Relaxed structures: P4/nmm PbClF(001) on P42/mnm SnO2(110)

5 cells of PbClF(001) on 4 of SnO2(110), with [2-10] along [1-12]; the film is strained by +4.0% and −0.8% in the plane and −1.8% along its normal. The learned potential PET-MAD placed the film on the substrate, for up to three pairs of terminations. DFT then relaxed up to 6 Å on each side of the interface, with the rest of the substrate held and the rest of the film rigid, and the same atoms of each slab alone.

The interface (30 Cl, 30 F, 96 O, 30 Pb and 48 Sn atoms), relaxed in r2SCAN+rVV10:
234
Lattice="6.4097 6.7203 0 -6.4097 6.7203 0 0 0 53.76" pbc="T T F"
O -0.001 0 6.638
O -3.206 6.721 6.638
O -0.001 6.721 6.638
O 3.204 6.721 6.638
O -1.602 2.111 7.811
O 1.602 2.111 7.811
O -1.603 4.6 7.808
O 1.602 4.6 7.808
Sn -4.808 6.716 7.803
Sn -1.603 6.716 7.803
Sn 1.602 6.716 7.803
Sn 4.807 6.716 7.803
O -1.602 8.831 7.811
O 1.602 8.831 7.811
O -1.603 11.32 7.808
O 1.602 11.32 7.808
Sn -0.001 3.356 8.073
Sn -3.206 10.076 8.073
Sn -0.001 10.076 8.073
Sn 3.204 10.076 8.073
O -3.203 6.716 9.251
O 0.001 6.716 9.251
O 3.206 6.716 9.251
O 0.001 13.437 9.251
O -0.001 3.359 10.066
O 3.204 3.359 10.066
O 0 10.08 10.066
O 3.204 10.08 10.066
O -4.807 5.403 11.345
O -1.602 5.403 11.345
O 1.602 5.403 11.345
O 4.807 5.403 11.345
Sn -3.205 6.718 11.297
Sn 0 6.718 11.297
Sn 3.205 6.718 11.297
O -4.807 8.033 11.344
O -1.602 8.033 11.344
O 1.602 8.033 11.344
O 4.807 8.033 11.344
Sn 0 13.438 11.297
Sn -1.603 3.358 11.386
Sn 1.602 3.358 11.386
Sn -1.603 10.078 11.386
Sn 1.602 10.078 11.386
O -3.205 3.36 12.643
O 0 3.36 12.643
O 3.205 3.36 12.643
O 0 10.08 12.643
O 0 0 13.391
O -3.205 6.72 13.391
O 0 6.72 13.391
O 3.205 6.72 13.391
O -1.602 2.054 14.697
O 1.602 2.054 14.697
Sn -3.205 3.36 14.697
Sn 0 3.36 14.697
Sn 3.205 3.36 14.697
O -1.602 4.666 14.697
O 1.602 4.666 14.697
Sn -4.807 6.72 14.697
Sn -1.602 6.72 14.697
Sn 1.602 6.72 14.697
Sn 4.807 6.72 14.697
O -1.602 8.774 14.697
O 1.602 8.774 14.697
Sn 0 10.08 14.697
O -1.602 11.386 14.697
O 1.602 11.386 14.697
O 0 0 16.003
O -3.205 6.72 16.003
O 0 6.72 16.003
O 3.205 6.72 16.003
O -3.205 3.36 16.751
O 0 3.36 16.751
O 3.205 3.36 16.751
O 0 10.08 16.751
Sn 0 0 18.057
Sn -1.602 3.36 18.057
Sn 1.602 3.36 18.057
O -4.807 5.414 18.057
O -1.602 5.414 18.057
O 1.602 5.414 18.057
O 4.807 5.414 18.057
Sn -3.205 6.72 18.057
Sn 0 6.72 18.057
Sn 3.205 6.72 18.057
O -4.807 8.026 18.057
O -1.602 8.026 18.057
O 1.602 8.026 18.057
O 4.807 8.026 18.057
Sn -1.602 10.08 18.057
Sn 1.602 10.08 18.057
O -3.205 3.36 19.363
O 0 3.36 19.363
O 3.205 3.36 19.363
O 0 10.08 19.363
O 0 0 20.111
O -3.205 6.72 20.111
O 0 6.72 20.111
O 3.205 6.72 20.111
O -1.596 2.046 21.399
O 1.601 2.049 21.407
Sn -3.189 3.357 21.412
O -1.596 4.668 21.395
O 1.602 4.671 21.409
Sn -4.824 6.719 21.372
Sn -1.588 6.72 21.366
Sn 1.606 6.716 21.421
Sn 4.806 6.72 21.42
O -1.606 8.772 21.398
O 1.603 8.773 21.443
Sn -0.011 10.081 21.398
O -1.607 11.392 21.406
O 1.603 11.38 21.426
Sn 0.005 3.359 21.465
Sn 3.197 3.36 21.452
O -3.203 6.726 22.627
O 0.011 0.029 22.735
O -0.018 6.683 22.725
O 3.21 6.712 22.741
O -0.049 10.095 23.429
O -3.13 3.357 23.451
O 0.01 3.356 23.518
O 3.176 3.361 23.499
Sn -3.204 6.733 24.588
Sn 1.595 10.069 24.635
O -4.755 5.429 24.667
O -1.638 8.012 24.697
O 1.59 7.987 24.739
O 4.827 5.443 24.814
Sn -6.385 6.699 24.789
Sn -0.023 6.727 24.77
Sn 3.205 6.71 24.792
Sn -1.595 3.346 24.919
O -1.663 5.454 24.931
O 1.577 5.457 24.928
O 4.828 7.98 24.928
Sn -1.59 10.089 24.855
Sn 1.62 3.37 24.962
O -4.763 7.975 24.958
O 0.112 10.037 26.044
O 3.048 9.965 26.03
O -0.018 3.381 26.132
O -3.112 10.168 26.122
Cl -0.435 7.264 27.281
Cl 0.359 12.864 27.309
Cl 3.115 6.811 27.398
Pb 1.732 9.522 27.889
Cl 1.768 2.576 28.358
Cl -2.068 4.142 28.382
Pb -2.126 10.708 28.826
Pb -0.821 1.51 29.017
Pb 0.515 5.223 29.053
Pb -3.391 6.732 29.119
F 4.986 6.043 30.147
F -0.186 10.125 30.138
F 2.607 4.692 30.323
F -4.121 4.835 30.331
F 1.178 7.285 30.252
F -2.556 8.703 30.27
F -1.395 6.157 30.367
F -5.33 7.33 30.409
F 3.662 8.677 30.415
F -0.115 3.346 30.552
Pb 3.052 6.751 31.74
Pb -0.648 8.095 31.707
Pb 0.404 12.03 31.731
Pb -2.192 3.985 31.754
Pb 1.808 2.643 31.959
Cl -0.772 1.333 32.814
Cl 0.51 5.365 32.814
Cl -3.336 6.709 32.814
Cl 1.792 9.397 32.814
Cl -2.054 10.741 32.814
Cl 1.792 2.675 34.932
Cl -2.054 4.019 34.932
Cl 3.074 6.707 34.932
Cl -0.772 8.051 34.932
Cl 0.51 12.083 34.932
Pb -0.774 1.331 35.955
Pb 0.507 5.363 35.955
Pb -3.338 6.707 35.955
Pb 1.789 9.395 35.955
Pb -2.056 10.739 35.955
F -0.129 3.345 37.404
F -3.975 4.69 37.404
F 2.433 4.692 37.412
F -1.413 6.036 37.412
F 4.998 6.034 37.404
F -5.259 7.38 37.412
F 1.153 7.378 37.404
F -2.693 8.722 37.404
F 3.715 8.724 37.412
F -0.131 10.069 37.412
Pb 1.791 2.677 38.858
Pb -2.055 4.021 38.858
Pb 3.073 6.709 38.858
Pb -0.773 8.053 38.858
Pb 0.509 12.085 38.858
Cl -0.772 1.333 39.88
Cl 0.51 5.365 39.88
Cl -3.336 6.709 39.88
Cl 1.792 9.397 39.88
Cl -2.054 10.741 39.88
Cl 1.792 2.675 41.999
Cl -2.054 4.019 41.999
Cl 3.074 6.707 41.999
Cl -0.772 8.051 41.999
Cl 0.51 12.083 41.999
Pb -0.776 1.332 43.045
Pb 0.506 5.364 43.045
Pb -3.34 6.708 43.045
Pb 1.788 9.396 43.045
Pb -2.058 10.74 43.045
F -0.126 3.35 44.502
F -3.972 4.694 44.502
F 2.436 4.7 44.5
F -1.41 6.044 44.5
F 5.002 6.038 44.502
F -5.255 7.388 44.5
F 1.156 7.382 44.502
F -2.69 8.726 44.502
F 3.718 8.732 44.5
F -0.128 10.076 44.5
Pb 1.775 2.656 45.967
Pb -2.071 4 45.967
Pb 3.057 6.688 45.967
Pb -0.789 8.032 45.967
Pb 0.493 12.065 45.967
Cl -0.763 1.347 47.02
Cl 0.519 5.38 47.02
Cl -3.327 6.724 47.02
Cl 1.801 9.412 47.02
Cl -2.045 10.756 47.02

The strained slab of P4/nmm PbClF(001) alone (30 Cl, 30 F and 30 Pb atoms), relaxed in r2SCAN+rVV10:
90
Lattice="6.4097 6.7203 0 -6.4097 6.7203 0 0 0 33.6" pbc="T T F"
Cl 1.769 2.74 7.233
Cl -2.086 4.087 7.231
Cl 3.048 6.773 7.234
Cl -0.797 8.12 7.227
Cl 0.488 12.151 7.221
Pb -0.799 1.2 8.284
Pb 0.482 5.23 8.281
Pb -3.361 6.579 8.287
Pb 1.764 9.26 8.284
Pb -2.08 10.611 8.284
F -0.146 3.349 9.734
F -3.997 4.69 9.732
F 2.411 4.667 9.739
F -1.431 6.005 9.741
F 4.983 6.036 9.736
F -5.281 7.359 9.748
F 1.131 7.379 9.734
F -2.709 8.729 9.733
F 3.691 8.695 9.737
F -0.152 10.039 9.744
Pb 1.772 2.638 11.188
Pb -2.075 3.974 11.184
Pb 3.052 6.666 11.185
Pb -0.796 8.007 11.188
Pb 0.488 12.042 11.19
Cl -0.794 1.322 12.216
Cl 0.488 5.354 12.216
Cl -3.358 6.698 12.216
Cl 1.77 9.386 12.216
Cl -2.076 10.73 12.216
Cl 1.77 2.664 14.335
Cl -2.076 4.008 14.335
Cl 3.052 6.696 14.335
Cl -0.794 8.04 14.335
Cl 0.488 12.072 14.335
Pb -0.796 1.32 15.358
Pb 0.486 5.352 15.358
Pb -3.36 6.696 15.358
Pb 1.768 9.384 15.358
Pb -2.078 10.728 15.358
F -0.151 3.334 16.807
F -3.997 4.678 16.807
F 2.411 4.681 16.815
F -1.435 6.025 16.815
F 4.977 6.023 16.807
F -5.28 7.369 16.815
F 1.131 7.367 16.807
F -2.715 8.711 16.807
F 3.693 8.713 16.815
F -0.153 10.057 16.815
Pb 1.769 2.666 18.261
Pb -2.076 4.01 18.261
Pb 3.051 6.698 18.261
Pb -0.795 8.042 18.261
Pb 0.487 12.074 18.261
Cl -0.794 1.322 19.283
Cl 0.488 5.354 19.283
Cl -3.358 6.698 19.283
Cl 1.77 9.386 19.283
Cl -2.076 10.73 19.283
Cl 1.77 2.664 21.402
Cl -2.076 4.008 21.402
Cl 3.052 6.696 21.402
Cl -0.794 8.04 21.402
Cl 0.488 12.072 21.402
Pb -0.798 1.321 22.448
Pb 0.484 5.353 22.448
Pb -3.362 6.697 22.448
Pb 1.766 9.385 22.448
Pb -2.08 10.729 22.448
F -0.148 3.339 23.905
F -3.994 4.683 23.905
F 2.414 4.689 23.903
F -1.431 6.033 23.903
F 4.98 6.027 23.905
F -5.277 7.377 23.903
F 1.134 7.371 23.905
F -2.712 8.715 23.905
F 3.696 8.721 23.903
F -0.149 10.065 23.903
Pb 1.753 2.645 25.37
Pb -2.092 3.989 25.37
Pb 3.035 6.677 25.37
Pb -0.81 8.021 25.37
Pb 0.471 12.053 25.37
Cl -0.785 1.336 26.423
Cl 0.497 5.369 26.423
Cl -3.349 6.713 26.423
Cl 1.779 9.401 26.423
Cl -2.067 10.745 26.423
